Relaxed structures: In0.5Ga0.5As/In0.75Al0.25P on In0.375Ga0.625As(001)

Each layer is strained to the substrate's lattice, and an alloy is one quasirandom cell.

Bulk In0.75Al0.25P, strained in its (001) plane (4 Al, 12 In and 16 P atoms), relaxed in r2SCAN+rVV10:
32
Lattice="8.2222 0 0 0 8.2222 0 0 0 11.459" pbc="T T T"
In 4.127 0.021 0.687
In 8.205 0.022 0.679
Al 4.129 4.094 0.695
In 8.206 4.091 0.684
P 2.064 0.007 2.146
P 2.168 4.098 2.057
P 6.055 4.11 2.084
P 6.158 -0.001 2.174
In 2.115 2.074 3.603
In 6.108 2.076 3.61
In 2.118 6.144 3.609
In 6.112 6.145 3.614
P 0.001 2.065 4.988
P 8.217 6.158 5.017
P 4.111 2.056 5.195
P 4.127 6.166 5.221
Al 4.126 0.017 6.484
In 8.2 0.017 6.477
Al 4.127 4.094 6.477
In 8.2 4.095 6.474
P 2.164 0.001 7.816
P 2.156 4.11 7.786
P 6.05 0.102 7.905
P 6.061 4.009 7.876
In 2.106 2.072 9.287
Al 6.113 2.074 9.283
In 2.112 6.149 9.282
In 6.113 6.151 9.279
P 8.12 2.058 10.596
P 4.214 2.16 10.741
P 0.002 6.167 10.684
P 4.113 6.064 10.832

A superlattice of the two layers (5 Al, 24 As, 12 Ga, 31 In and 24 P atoms), relaxed in r2SCAN:
96
Lattice="8.2222 0 0 0 8.2222 0 0 0 34.9519" pbc="T T T"
Ga 4.122 4.131 0.728
Ga 8.206 4.137 0.718
Ga 4.126 8.196 0.736
In 8.204 8.206 0.733
As 2.052 4.116 2.053
As 6.164 4.192 2.123
As 2.162 0.003 2.164
As 6.057 8.132 2.236
Ga 6.125 6.124 3.643
In 2.1 2.099 3.692
In 6.131 2.088 3.686
In 2.089 6.132 3.688
As 8.101 6.164 5.077
As 0.003 2.05 5.213
As 4.227 6.062 5.199
As 4.118 2.166 5.334
Ga 4.157 4.156 6.739
In 8.185 4.151 6.728
In 4.151 8.185 6.735
In 8.175 8.175 6.733
As 2.162 4.219 8.153
As 6.067 4.117 8.272
As 2.052 8.111 8.266
As 6.163 0.005 8.386
In 2.089 2.088 9.678
Ga 6.128 2.094 9.699
Ga 2.095 6.128 9.674
Ga 6.136 6.138 9.686
As 0.003 6.068 10.996
As 8.117 2.16 11.107
As 4.117 6.164 11.106
As 4.214 2.052 11.217
Ga 4.144 4.144 12.528
Ga 8.182 4.153 12.511
Ga 4.153 8.182 12.543
In 8.187 8.188 12.533
As 2.048 4.119 13.818
As 2.163 -0.001 13.938
As 6.166 4.219 13.949
As 6.065 8.108 14.068
In 2.097 2.1 15.461
In 6.134 2.091 15.477
In 2.088 6.128 15.472
Ga 6.127 6.122 15.503
As 8.131 6.162 16.909
As 0.011 2.053 16.999
As 4.195 6.039 17.014
As 4.109 2.178 17.104
In 8.212 4.135 18.548
In 4.121 8.197 18.494
In 8.21 8.193 18.544
Al 4.124 4.133 18.555
P 2.171 4.146 19.917
P 6.054 4.12 19.933
P 2.079 8.189 19.989
P 6.142 8.212 20.005
In 2.12 2.071 21.412
In 6.104 2.071 21.438
In 2.123 6.151 21.497
In 6.107 6.15 21.466
P 0.006 2.065 22.806
P 8.208 6.16 22.87
P 4.106 2.056 23.02
P 4.137 6.167 23.083
Al 4.127 0.024 24.32
In 8.198 0.026 24.309
Al 4.128 4.088 24.312
In 8.198 4.088 24.307
P 2.164 0.003 25.642
P 2.157 4.108 25.616
P 6.049 0.105 25.733
P 6.059 4.005 25.708
In 2.11 2.07 27.11
Al 6.111 2.071 27.107
In 2.115 6.153 27.105
In 6.11 6.153 27.104
P 8.12 2.054 28.401
P 0.003 6.172 28.5
P 4.216 2.15 28.563
P 4.112 6.074 28.664
In 8.205 0.029 29.948
In 8.206 4.085 29.938
In 4.128 0.027 29.993
Al 4.128 4.087 29.959
P 2.163 4.074 31.304
P 6.06 4.102 31.331
P 2.043 0.03 31.436
P 6.18 0.008 31.465
In 2.088 6.124 32.825
In 2.09 2.095 32.91
In 6.138 2.097 32.888
In 6.138 6.124 32.86
P 8.209 2.169 34.345
P 0.009 6.056 34.288
P 4.131 2.055 34.443
P 4.104 6.164 34.386
